Relaxed structures from a DFT study of the asymmetric 78.6° tilt grain boundary about [110], (0 0 1)/(-7 7 2) in CsCl-type NiAl

They can include metastable forms and reference structures, such as a clean host or a free molecule. Learned potentials proposed many of the starting structures, and made any amorphous part.

A form of the boundary (180 Al and 180 Ni atoms), relaxed in r2SCAN:
360
Lattice="4.05 0 -0.002 0 20.3506 0.0105 -2.0283 -1.1087 52.0802" pbc="T T T"
Al 0 0 0
Al 2 2.063 0.001
Al 0 4.065 0.004
Al 2.025 6.096 0.002
Al 4.05 8.135 -0.001
Al 2.025 10.175 0
Ni 2.025 -0.002 1.419
Ni 0 2.032 1.43
Ni 2.025 4.061 1.433
Ni 0 6.095 1.429
Ni 2.024 8.133 1.425
Ni 0 10.174 1.427
Ni 2.026 12.221 1.425
Ni 0 14.258 1.424
Ni 2.025 16.289 1.432
Ni 0 18.318 1.415
Al 0 -0.005 2.853
Al 2.025 2.024 2.855
Al 0 4.059 2.861
Al 2.025 6.088 2.86
Al 0 8.129 2.855
Al 2.025 10.178 2.852
Al 0 12.222 2.854
Al 2.025 14.264 2.858
Al -0.001 16.299 2.86
Al 2.024 18.325 2.856
Ni 2.025 0.003 4.281
Ni 0 2.016 4.271
Ni 2.024 4.032 4.293
Ni 0 6.077 4.292
Ni 2.025 8.122 4.277
Ni 0 10.172 4.279
Ni 2.024 12.234 4.286
Ni 0 14.278 4.288
Ni 2.024 16.315 4.302
Ni -0.002 18.338 4.291
Al -0.001 0.005 5.736
Al 2.025 2.002 5.741
Al 0 4.017 5.729
Al 2.025 6.058 5.704
Al 0 8.117 5.696
Al 2.025 10.171 5.678
Al -0.001 12.239 5.686
Al 2.025 14.294 5.707
Al -0.001 16.329 5.726
Al 2.024 18.355 5.733
Ni 0 6.048 7.128
Ni 2.025 8.085 7.123
Ni -0.001 10.191 7.089
Ni 2.024 12.259 7.096
Ni 0 14.307 7.134
Ni 2.024 16.354 7.149
Ni 2.024 0.006 7.212
Ni 0 1.979 7.199
Ni 2.024 3.993 7.166
Ni -0.002 18.364 7.184
Al 2.025 10.169 8.437
Al 2.025 6.018 8.529
Al -0.001 8.119 8.504
Al 0 12.279 8.502
Al 2.024 14.328 8.545
Al 0.001 3.971 8.598
Al -0.001 16.359 8.61
Al -0.002 -0.007 8.676
Al 2.024 1.993 8.692
Al 2.024 18.37 8.65
Ni 0.001 10.26 9.812
Ni 0 6.032 9.924
Ni 2.023 7.972 9.903
Ni 2.025 12.279 9.874
Ni 2.027 4.091 10.03
Ni -0.002 14.296 9.992
Ni 2.025 16.378 9.975
Ni 2.022 -0.041 10.179
Ni -0.003 1.873 10.201
Ni 0 18.415 10.181
Al 2.026 10.121 11.055
Al -0.001 8.035 11.266
Al 0.001 4.019 11.361
Al 0 12.259 11.404
Al 2.024 14.388 11.368
Al -0.001 16.391 11.518
Al 2.023 1.967 11.593
Al 2.024 6.057 11.6
Al 2.024 18.28 11.64
Al -0.002 -0.025 11.933
Ni 2.024 8.312 12.563
Ni 0.001 10.001 12.568
Ni 2.025 3.957 12.945
Ni -0.001 14.542 12.872
Ni -0.002 2.223 12.963
Ni 0 18.179 13.17
Al 2.025 10.969 13.411
Ni 2.024 16.336 13.368
Ni 0 12.243 13.738
Al 0 4.936 13.796
Al 2.024 13.742 13.851
Ni 2.026 6.321 14.118
Al 0 7.782 14.103
Al 2.024 18.996 14.285
Al 2.024 1.683 14.531
Ni 0 0.183 14.56
Ni 2.025 8.977 14.855
Al -0.001 16.22 14.914
Al 0 10.405 15.127
Ni -0.001 2.947 15.311
Ni 2.025 11.995 15.501
Al 2.024 4.386 15.572
Al 0 13.496 15.658
Ni 2.026 14.903 15.913
Ni -0.002 5.886 15.976
Ni 2.023 17.32 16.158
Al -0.002 18.732 16.233
Al 2.023 7.209 16.363
Ni 2.022 -0.21 16.478
Ni -0.002 8.587 16.651
Al -0.003 1.152 16.863
Al 2.022 10.078 16.996
Ni 2.022 2.536 17.159
Ni -0.002 11.591 17.273
Al -0.003 3.974 17.544
Al 2.022 13.008 17.599
Ni -0.003 14.405 17.821
Ni 2.021 5.38 17.911
Al 2.021 15.727 18.1
Ni -0.003 17.061 18.068
Al -0.004 6.797 18.283
Al 2.021 18.427 18.362
Ni 2.021 8.246 18.599
Ni -0.005 19.76 18.602
Al 2.02 0.787 18.9
Al -0.005 9.677 18.886
Ni -0.006 2.157 19.191
Ni 2.02 11.107 19.196
Al 2.019 3.552 19.524
Al -0.006 12.534 19.507
Ni 2.018 13.942 19.805
Ni -0.006 4.956 19.866
Al -0.007 15.328 20.035
Al 2.018 6.389 20.204
Ni 2.016 16.711 20.291
Al -0.008 18.046 20.414
Ni -0.008 7.831 20.526
Ni 2.017 19.392 20.71
Al 2.017 9.256 20.842
Al -0.008 0.416 20.941
Ni -0.009 10.674 21.147
Ni 2.016 1.774 21.239
Al -0.009 3.171 21.529
Al 2.016 12.09 21.454
Ni -0.011 13.508 21.748
Ni 2.016 4.564 21.838
Al 2.015 14.902 22.023
Al -0.009 5.989 22.152
Ni -0.01 16.302 22.269
Ni 2.015 7.412 22.473
Al 2.014 17.662 22.52
Ni -0.011 19.025 22.732
Al -0.01 8.835 22.79
Al 2.014 0.041 22.996
Ni 2.014 10.257 23.104
Ni -0.01 1.403 23.258
Al -0.011 11.673 23.409
Al 2.014 2.794 23.539
Ni 2.014 13.087 23.712
Ni -0.011 4.182 23.819
Al -0.012 14.489 23.995
Al 2.014 5.59 24.126
Ni 2.013 15.888 24.269
Ni -0.012 7.002 24.43
Al -0.012 17.264 24.529
Al 2.012 8.421 24.748
Ni 2.013 18.641 24.777
Al -0.013 -0.347 25.025
Ni -0.013 9.842 25.058
Ni 2.012 1.022 25.276
Al 2.012 11.259 25.373
Al -0.014 2.404 25.543
Ni -0.013 12.677 25.677
Ni 2.012 3.785 25.82
Al 2.011 14.079 25.978
Al -0.014 5.19 26.102
Ni -0.015 15.484 26.26
Ni 2.01 6.591 26.403
Al 2.01 16.865 26.536
Al -0.015 8.01 26.706
Ni -0.015 18.247 26.804
Ni 2.009 9.427 27.022
Al 2.009 19.616 27.054
Ni -0.016 0.627 27.303
Al -0.016 10.848 27.331
Al 2.009 2.005 27.551
Ni 2.008 12.267 27.65
Ni -0.017 3.381 27.811
Al -0.017 13.679 27.954
Al 2.008 4.78 28.085
Ni 2.008 15.087 28.261
Ni -0.017 6.182 28.368
Al -0.018 16.475 28.541
Al 2.008 7.596 28.671
Ni 2.007 17.866 28.822
Ni -0.018 9.012 28.976
Al -0.018 19.228 29.083
Ni 2.007 0.244 29.348
Al 2.007 10.434 29.289
Al -0.018 1.607 29.56
Ni -0.019 11.857 29.607
Ni 2.006 2.966 29.811
Al 2.006 13.28 29.928
Al -0.018 4.367 30.057
Ni -0.02 14.705 30.242
Ni 2.007 5.761 30.331
Al -0.019 7.179 30.626
Al 2.005 16.098 30.551
Ni -0.02 17.495 30.841
Ni 2.006 8.595 30.933
Al 2.005 18.853 31.139
Al -0.02 10.012 31.238
Ni -0.02 -0.123 31.37
Ni 2.004 11.438 31.553
Al 2.005 1.222 31.666
Ni -0.02 2.558 31.788
Al -0.022 12.88 31.876
Al 2.004 3.941 32.045
Ni 2.003 14.313 32.214
Ni -0.022 5.326 32.275
Al 2.003 6.734 32.573
Al -0.023 15.717 32.555
Ni -0.024 8.162 32.884
Ni 2.002 17.112 32.888
Al 2.001 9.592 33.194
Al -0.024 18.482 33.18
Ni 2.001 -0.491 33.478
Ni -0.024 11.023 33.481
Al -0.025 0.842 33.718
Al 2 12.472 33.797
Ni 2 2.208 34.012
Al -0.025 3.542 33.98
Ni -0.025 13.889 34.169
Ni 2 4.864 34.259
Al -0.025 6.261 34.481
Al 2 15.295 34.536
Ni 1.999 7.678 34.807
Ni -0.026 16.733 34.921
Al -0.026 9.191 35.084
Al 1.999 18.117 35.217
Ni 1.998 10.682 35.429
Ni -0.026 19.478 35.602
Al -0.026 12.06 35.717
Al 1.999 0.537 35.847
Ni -0.026 1.949 35.922
Ni 1.998 13.383 36.104
Ni -0.029 4.366 36.167
Al 1.997 5.772 36.421
Al -0.028 14.883 36.508
Ni -0.029 7.273 36.579
Ni 1.997 16.321 36.769
Al 1.997 8.864 36.952
Al 1.997 3.048 37.165
Ni -0.029 10.292 37.225
Al -0.028 17.586 37.549
Ni 1.996 19.086 37.52
Al -0.028 0.273 37.794
Al 1.996 11.487 37.977
Ni -0.029 12.948 37.962
Al -0.028 5.527 38.229
Ni 1.997 7.026 38.342
Al 1.997 14.333 38.283
Ni -0.028 2.933 38.712
Al -0.028 8.3 38.668
Ni 1.997 1.09 38.91
Ni -0.028 15.312 39.135
Ni 1.999 17.045 39.117
Ni 1.998 4.727 39.208
Ni 1.996 9.267 39.512
Ni -0.027 10.957 39.517
Al 1.998 19.294 40.147
Al -0.028 0.989 40.44
Al -0.028 13.212 40.479
Al -0.027 17.302 40.487
Al 1.997 2.878 40.561
Al -0.027 4.881 40.712
Al 1.997 7.01 40.676
Al 1.996 15.249 40.718
Al 1.997 11.233 40.814
Al -0.029 9.148 41.025
Ni 1.996 0.854 41.899
Ni 1.999 17.396 41.878
Ni -0.026 19.31 41.901
Ni -0.031 15.178 42.05
Ni -0.029 2.891 42.105
Ni 1.999 4.973 42.088
Ni -0.029 6.99 42.206
Ni -0.027 11.296 42.177
Ni 1.996 13.237 42.155
Ni 1.995 9.009 42.268
Al -0.028 0.899 43.429
Al -0.027 17.276 43.388
Al 1.998 19.276 43.404
Al 1.997 2.91 43.47
Al -0.027 4.941 43.535
Al 1.996 15.298 43.482
Al 1.997 6.99 43.578
Al -0.029 9.1 43.643
Al 1.997 11.15 43.576
Al -0.029 13.251 43.55
Ni 1.998 0.905 44.896
Ni -0.027 2.915 44.931
Ni 1.996 4.962 44.946
Ni -0.028 15.276 44.914
Ni 1.996 17.29 44.881
Ni -0.028 19.263 44.868
Ni -0.028 7.01 44.984
Ni 1.997 9.078 44.991
Ni -0.029 11.184 44.956
Ni 1.996 13.221 44.952
Al -0.027 0.914 46.346
Al -0.028 17.267 46.339
Al 1.997 19.264 46.344
Al 1.997 2.94 46.354
Al -0.028 4.975 46.373
Al 1.997 7.03 46.394
Al -0.028 9.098 46.401
Al 1.996 11.152 46.384
Al -0.029 13.211 46.376
Al 1.997 15.252 46.351
Ni 1.998 0.931 47.789
Ni -0.028 2.954 47.777
Ni 1.996 4.991 47.792
Ni -0.028 7.035 47.794
Ni 1.997 9.097 47.801
Ni -0.029 11.147 47.803
Ni 1.997 13.192 47.788
Ni -0.028 15.237 47.787
Ni 1.996 17.253 47.808
Ni -0.028 19.266 47.799
Al -0.028 0.944 49.224
Al 1.997 2.97 49.22
Al -0.029 5.005 49.222
Al 1.996 7.047 49.226
Al -0.028 9.091 49.228
Al 1.997 11.14 49.225
Al -0.028 13.18 49.219
Al 1.996 15.21 49.219
Al -0.028 17.244 49.225
Al 1.997 19.274 49.227
Ni -0.028 2.979 50.648
Ni -0.029 15.207 50.647
Ni 1.997 17.237 50.65
Ni -0.028 -1.08 50.651
Ni 1.996 0.951 50.665
Ni 1.997 5.011 50.656
Ni -0.029 7.048 50.655
Ni 1.996 9.095 50.653
Ni -0.028 11.136 50.655
Ni 1.997 13.174 50.651
Al 1.997 11.134 52.079
Al -0.029 13.173 52.078
Al 1.996 15.203 52.076
Al -0.003 17.206 52.079

A form of the boundary (176 Al and 176 Ni atoms), relaxed in r2SCAN:
352
Lattice="4.05 0 -0.0006 0 20.3506 0.0048 0.0106 -5.6748 50.8926" pbc="T T T"
Ni 3.03 1.024 -0.002
Ni 1.005 3.051 0.001
Ni 3.03 5.086 0.001
Ni 1.005 7.126 0.014
Ni 3.03 9.167 0.01
Ni 1.013 15.276 0.001
Ni 3.038 17.312 0
Ni 1.013 19.339 0.003
Al 1.013 1.02 1.434
Al 3.037 3.045 1.431
Al 1.012 5.072 1.43
Al 3.037 7.107 1.428
Al 1.012 9.151 1.425
Al 3.038 11.192 1.421
Al 1.013 13.23 1.418
Al 3.038 15.274 1.422
Al 1.013 17.315 1.43
Al 3.038 19.347 1.436
Ni 1.013 7.099 2.85
Ni 3.037 9.138 2.849
Ni 1.013 11.183 2.847
Ni 3.039 13.229 2.841
Ni 1.014 15.275 2.842
Ni 3.038 1.035 2.865
Ni 1.012 3.048 2.863
Ni 3.037 5.068 2.854
Ni 3.038 17.322 2.854
Ni 1.013 19.361 2.87
Al 1.013 1.044 4.318
Al 3.037 3.055 4.32
Al 1.012 5.067 4.305
Al 3.038 7.088 4.286
Al 1.013 9.13 4.271
Al 3.038 11.175 4.259
Al 1.014 13.224 4.251
Al 3.039 15.278 4.257
Al 1.013 17.325 4.273
Al 3.038 19.371 4.298
Ni 1.013 7.088 5.709
Ni 3.038 9.112 5.686
Ni 1.013 11.166 5.681
Ni 3.039 13.222 5.675
Ni 1.014 15.27 5.669
Ni 3.038 17.336 5.693
Ni 1.013 19.376 5.736
Ni 3.038 1.051 5.781
Ni 1.012 3.067 5.773
Ni 3.037 5.074 5.759
Al 1.013 9.116 7.122
Al 3.039 11.153 7.073
Al 1.014 13.211 7.057
Al 3.039 15.287 7.067
Al 1.014 17.321 7.089
Al 1.013 1.054 7.213
Al 3.038 3.065 7.236
Al 1.013 5.09 7.213
Al 3.037 7.097 7.172
Al 3.038 19.37 7.166
Ni 3.038 13.218 8.448
Ni 1.014 15.225 8.446
Ni 3.038 9.127 8.544
Ni 1.014 11.193 8.471
Ni 3.04 17.347 8.514
Ni 1.014 19.351 8.575
Ni 3.038 0.991 8.686
Ni 1.013 3.092 8.675
Ni 3.038 5.117 8.69
Ni 1.012 7.105 8.65
Al 1.015 17.214 9.825
Al 3.038 11.197 9.871
Al 1.014 13.256 9.917
Al 3.04 15.222 9.869
Al 1.013 9.176 9.958
Al 1.013 1.025 10.096
Al 3.038 3.114 10.12
Al 3.037 7.167 10.083
Al 3.039 -1.056 10.171
Al 1.013 5.11 10.16
Ni 1.012 11.26 11.242
Ni 3.039 13.235 11.179
Ni 1.016 15.254 11.346
Ni 3.041 17.044 11.329
Ni 3.038 9.29 11.397
Ni 3.038 1.163 11.474
Ni 1.012 7.181 11.546
Ni 1.013 3.057 11.629
Ni 3.037 5.184 11.58
Al 1.015 17.863 12.282
Ni 3.041 -1.108 12.587
Al 1.013 9.369 12.701
Al 3.038 11.46 12.723
Al 1.014 0.531 12.815
Ni 1.014 13.124 12.95
Al 3.038 3.202 13.003
Al 3.037 7.302 12.978
Al 3.039 14.603 13.092
Al 1.012 5.319 13.233
Ni 1.014 15.803 13.78
Al 3.04 17.214 13.99
Ni 1.012 7.7 14.24
Ni 3.037 9.546 14.268
Ni 1.014 18.641 14.457
Ni 1.014 3.378 14.689
Al 1.013 11.124 14.671
Al 3.039 -0.417 14.776
Ni 3.039 12.497 14.917
Ni 1.014 0.804 15.19
Al 1.014 13.875 15.265
Al 3.039 2.146 15.396
Al 3.039 4.752 15.534
Ni 3.039 15.271 15.572
Ni 1.014 5.989 15.858
Al 3.038 7.612 15.879
Al 1.014 16.663 16.001
Ni 1.013 9.161 16.243
Ni 3.039 18.029 16.345
Al 3.039 10.557 16.577
Al 1.014 -0.98 16.758
Ni 1.014 11.994 16.947
Ni 3.039 0.436 17.054
Al 3.039 13.385 17.249
Al 1.014 1.841 17.275
Ni 3.039 3.154 17.608
Al 1.014 4.495 17.641
Ni 1.015 14.772 17.589
Ni 3.039 5.895 17.763
Al 3.039 16.149 17.939
Al 1.014 7.316 17.974
Ni 3.039 8.694 18.23
Ni 1.014 17.518 18.321
Al 1.015 10.106 18.568
Al 3.039 -1.419 18.652
Ni 1.014 0.01 18.949
Ni 3.039 11.521 18.908
Al 1.015 12.919 19.243
Al 3.039 1.395 19.267
Ni 1.013 2.835 19.476
Ni 3.039 14.314 19.583
Al 3.039 4.239 19.715
Ni 1.014 5.617 19.858
Al 1.015 15.697 19.922
Al 3.039 6.97 20.063
Ni 1.014 8.326 20.327
Ni 3.04 17.1 20.259
Al 1.014 -1.824 20.58
Al 3.04 9.705 20.59
Ni 3.039 -0.417 20.901
Ni 1.015 11.078 20.896
Al 1.014 1.016 21.184
Al 3.04 12.479 21.226
Ni 3.039 2.453 21.437
Ni 1.014 13.871 21.558
Al 1.014 3.838 21.688
Ni 3.039 5.224 21.941
Al 3.039 15.28 21.886
Al 1.014 6.582 22.135
Ni 1.015 16.696 22.201
Ni 3.039 7.94 22.378
Al 3.04 -2.235 22.527
Al 1.014 9.312 22.64
Ni 1.014 -0.806 22.838
Ni 3.039 10.672 22.914
Al 3.039 0.623 23.128
Al 1.015 12.064 23.221
Ni 1.015 2.041 23.415
Ni 3.04 13.457 23.527
Al 3.039 3.425 23.684
Al 1.014 14.875 23.845
Ni 1.014 4.819 23.939
Al 3.039 6.185 24.19
Ni 3.039 16.291 24.159
Ni 1.014 7.546 24.421
Al 1.014 -2.634 24.474
Al 3.039 8.911 24.675
Ni 3.04 -1.201 24.777
Ni 1.014 10.272 24.946
Al 1.014 0.218 25.088
Al 3.039 11.664 25.214
Ni 3.039 1.633 25.393
Ni 1.014 13.055 25.501
Al 1.014 3.024 25.679
Al 3.039 14.47 25.806
Ni 3.039 4.416 25.948
Ni 1.014 15.889 26.117
Al 1.014 5.777 26.219
Al 3.039 17.322 26.42
Ni 3.039 7.142 26.473
Ni 1.014 -1.604 26.735
Al 1.014 8.503 26.704
Al 3.039 -0.187 27.049
Ni 3.039 9.869 26.955
Al 1.014 11.262 27.21
Ni 1.014 1.23 27.367
Ni 3.039 12.647 27.479
Al 3.039 2.624 27.673
Al 1.014 14.065 27.766
Ni 1.014 4.015 27.98
Ni 3.039 15.494 28.056
Al 3.039 5.376 28.254
Al 1.014 16.923 28.367
Ni 1.014 6.748 28.516
Ni 3.038 -2.008 28.693
Al 3.039 8.106 28.759
Al 1.014 -0.593 29.008
Ni 1.014 9.463 28.953
Al 3.04 10.85 29.206
Ni 3.039 0.816 29.336
Ni 1.015 12.235 29.457
Al 1.014 2.209 29.668
Al 3.04 13.672 29.71
Ni 3.038 3.61 29.998
Ni 1.014 15.105 29.993
Al 1.014 4.982 30.304
Al 3.039 16.512 30.314
Ni 1.014 -2.412 30.635
Ni 3.039 6.362 30.567
Al 1.014 7.718 30.831
Al 3.039 -1.009 30.972
Ni 3.04 9.071 31.036
Al 1.015 10.449 31.179
Ni 1.014 0.374 31.311
Ni 3.041 11.853 31.418
Al 1.015 13.292 31.627
Al 3.039 1.769 31.651
Ni 3.04 14.678 31.945
Ni 1.014 3.167 31.986
Al 1.014 16.107 32.242
Al 3.039 4.582 32.326
Ni 3.039 -2.83 32.573
Ni 1.014 5.994 32.664
Al 3.039 7.372 32.92
Al 1.014 -1.462 32.955
Ni 1.015 8.793 33.131
Ni 3.039 -0.084 33.305
Al 3.04 10.193 33.253
Ni 1.015 11.534 33.286
Al 1.014 1.303 33.645
Al 3.04 12.846 33.619
Ni 1.014 14.252 33.84
Ni 3.04 2.693 33.947
Al 3.04 15.668 34.136
Al 1.015 4.131 34.317
Ni 1.014 -3.341 34.549
Ni 3.04 5.527 34.651
Al 3.039 -1.975 34.893
Al 1.016 7.076 35.015
Ni 3.039 8.699 35.036
Ni 1.014 -0.583 35.322
Al 1.015 9.936 35.36
Al 1.015 12.541 35.498
Al 3.039 0.813 35.629
Ni 3.04 13.884 35.704
Ni 1.015 2.191 35.977
Al 1.015 15.105 36.118
Al 3.04 3.564 36.223
Ni 3.04 11.31 36.205
Ni 3.039 -3.953 36.437
Ni 1.016 5.142 36.626
Ni 3.042 6.988 36.654
Al 1.014 -2.526 36.904
Ni 3.039 -1.115 37.114
Al 3.042 9.369 37.661
Al 1.014 0.084 37.802
Ni 3.039 1.564 37.944
Al 1.016 7.386 37.916
Al 1.015 11.486 37.891
Al 3.04 14.156 38.079
Al 1.016 3.228 38.171
Al 3.041 5.319 38.193
Ni 1.013 15.796 38.307
Al 3.038 -3.176 38.612
Ni 3.042 7.507 39.348
Ni 1.016 9.503 39.314
Ni 3.04 11.63 39.265
Ni 1.015 13.525 39.42
Ni 3.038 -0.567 39.548
Ni 1.016 5.398 39.497
Ni 1.013 -2.356 39.565
Ni 1.014 1.453 39.715
Ni 3.041 3.428 39.652
Al 3.041 9.578 40.734
Al 1.015 15.743 40.723
Al 1.016 7.52 40.811
Al 1.016 11.574 40.774
Al 3.041 13.663 40.798
Al 3.041 5.511 40.936
Al 1.014 -0.534 41.025
Al 3.04 1.432 40.977
Al 1.015 3.491 41.023
Al 3.039 -2.527 41.069
Ni 3.042 7.583 42.244
Ni 1.015 9.571 42.204
Ni 3.041 11.595 42.219
Ni 1.016 13.697 42.208
Ni 3.04 -4.663 42.319
Ni 1.016 5.561 42.35
Ni 1.014 -2.66 42.38
Ni 3.039 -0.537 42.448
Ni 1.015 1.47 42.446
Ni 3.039 3.495 42.423
Al 1.015 -4.682 43.728
Al 1.016 7.591 43.722
Al 3.041 9.597 43.681
Al 1.016 11.623 43.658
Al 3.041 13.634 43.681
Al 3.04 -2.633 43.805
Al 1.014 -0.599 43.827
Al 3.04 1.476 43.837
Al 1.015 3.535 43.821
Al 3.041 5.572 43.772
Ni 1.017 9.614 45.135
Ni 3.041 11.62 45.121
Ni 1.015 13.637 45.113
Ni 3.041 -4.688 45.158
Ni 1.016 -2.648 45.201
Ni 3.039 -0.582 45.225
Ni 1.014 1.465 45.219
Ni 3.04 3.521 45.213
Ni 1.015 5.576 45.208
Ni 3.041 7.599 45.185
Al 1.016 -4.684 46.596
Al 3.04 -2.637 46.621
Al 1.015 -0.591 46.637
Al 3.04 1.464 46.643
Al 1.016 3.513 46.635
Al 3.041 5.557 46.623
Al 1.016 7.6 46.608
Al 3.041 9.62 46.589
Al 1.016 11.633 46.573
Al 3.041 13.644 46.576
Ni 3.041 -4.673 48.024
Ni 1.016 -2.635 48.04
Ni 3.041 3.505 48.047
Ni 1.016 5.55 48.045
Ni 3.041 7.589 48.044
Ni 1.016 9.62 48.04
Ni 3.042 11.64 48.031
Ni 1.015 13.653 48.029
Ni 3.04 -0.587 48.052
Ni 1.015 1.459 48.053
Al 1.016 -4.66 49.458
Al 3.04 -2.628 49.464
Al 1.015 -0.586 49.472
Al 3.04 1.457 49.476
Al 1.016 3.495 49.473
Al 3.041 5.537 49.469
Al 1.016 7.581 49.466
Al 3.041 9.616 49.464
Al 1.017 11.643 49.463
Al 3.041 13.668 49.46
Ni 1.024 5.521 50.884
Ni 3.049 7.562 50.88
